Relaxed surfaces of AcAl3 (P63/mmc)

Miller indices refer to the conventional cell with roughly a = 6.9 Å, c = 4.6 Å. A slab's termination, or an adsorbate's site, needn't be the most stable one. Unless it was free, the lattice is the bulk crystal's, which may come from another functional.

A (10-10) slab (6 Ac and 18 Al atoms), relaxed in r2SCAN:
24
Lattice="4.5765 0 0 0 7.0245 0 0 0 32.0224" pbc="T T F"
Ac 3.432 0 8.136
Al 3.432 3.512 8.381
Al 1.144 2.15 9.122
Al 1.144 4.875 9.122
Al 3.432 2.151 10.757
Al 3.432 4.873 10.757
Al 1.144 3.512 11.493
Ac 1.144 0 11.978
Ac 3.432 3.512 13.999
Al 3.432 0 14.441
Al 1.144 1.366 15.221
Al 1.144 5.659 15.221
Al 3.432 1.366 16.801
Al 3.432 5.659 16.801
Al 1.144 0 17.582
Ac 1.144 3.512 18.023
Ac 3.432 0 20.044
Al 3.432 3.512 20.53
Al 1.144 2.151 21.265
Al 1.144 4.873 21.265
Al 3.432 2.15 22.9
Al 3.432 4.875 22.9
Al 1.144 3.512 23.642
Ac 1.144 0 23.886

A (0001) slab (6 Ac and 18 Al atoms), relaxed in r2SCAN:
24
Lattice="7.0245 0 0 -3.5123 6.0834 0 0 0 27.2412" pbc="T T F"
Al 0 1.575 7.988
Ac 3.512 2.028 7.971
Al -2.148 5.296 7.988
Al 2.148 5.296 7.988
Al 1.41 0.814 10.221
Al 5.615 0.814 10.221
Ac 0 4.056 10.16
Al 3.512 4.455 10.221
Al 0 1.6 12.475
Ac 3.512 2.028 12.492
Al -2.127 5.284 12.475
Al 2.127 5.284 12.475
Ac 0 4.056 14.749
Al 1.385 0.8 14.766
Al 5.639 0.8 14.766
Al 3.512 4.484 14.766
Al 0 1.628 17.02
Al -2.102 5.269 17.02
Al 2.102 5.269 17.02
Ac 3.512 2.028 17.082
Al 1.364 0.788 19.253
Al 5.661 0.788 19.253
Ac 0 4.056 19.27
Al 3.512 4.508 19.253

A (10-11) slab (6 Ac and 18 Al atoms), relaxed in r2SCAN:
24
Lattice="7.0245 0 0 3.5123 7.6126 0 0 0 25.8984" pbc="T T F"
Al 5.668 3.972 8.078
Al 8.381 3.972 8.078
Ac 3.512 6.255 9.043
Al 7.025 6.021 9.243
Al 7.025 2.026 9.316
Ac 3.512 1.755 9.585
Al 5.656 4.08 10.741
Al 8.393 4.08 10.741
Al 5.663 6.781 11.564
Al 8.386 6.781 11.564
Ac 7.025 1.512 12.637
Al 3.512 1.281 12.883
Al 7.025 4.863 13.015
Ac 3.512 4.632 13.261
Al 5.663 6.975 14.335
Al 8.386 6.975 14.335
Al 2.143 2.064 15.157
Al 4.881 2.064 15.157
Ac 7.025 4.389 16.313
Al 3.512 4.117 16.582
Al 3.512 0.123 16.655
Ac 3.512 7.501 16.855
Al 2.155 2.172 17.821
Al 4.869 2.172 17.821

A (11-20) slab (6 Ac and 18 Al atoms), relaxed in r2SCAN:
24
Lattice="4.5765 0 0 0 12.1668 0 0 0 25.5774" pbc="T T F"
Al 1.144 5.269 7.976
Al 3.432 6.897 7.976
Al 3.432 4.505 9.236
Al 1.144 7.662 9.236
Ac 1.144 2.122 9.447
Ac 3.432 10.044 9.447
Al 1.144 5.332 10.683
Al 3.432 6.834 10.683
Al 3.432 0.778 11.397
Al 1.144 11.389 11.397
Al 1.144 1.578 12.789
Ac 3.432 4.013 12.789
Ac 1.144 8.154 12.789
Al 3.432 10.589 12.789
Al 3.432 0.778 14.181
Al 1.144 11.389 14.181
Al 1.144 5.332 14.894
Al 3.432 6.834 14.894
Ac 1.144 2.122 16.13
Ac 3.432 10.044 16.13
Al 3.432 4.505 16.341
Al 1.144 7.662 16.341
Al 1.144 5.269 17.601
Al 3.432 6.897 17.601
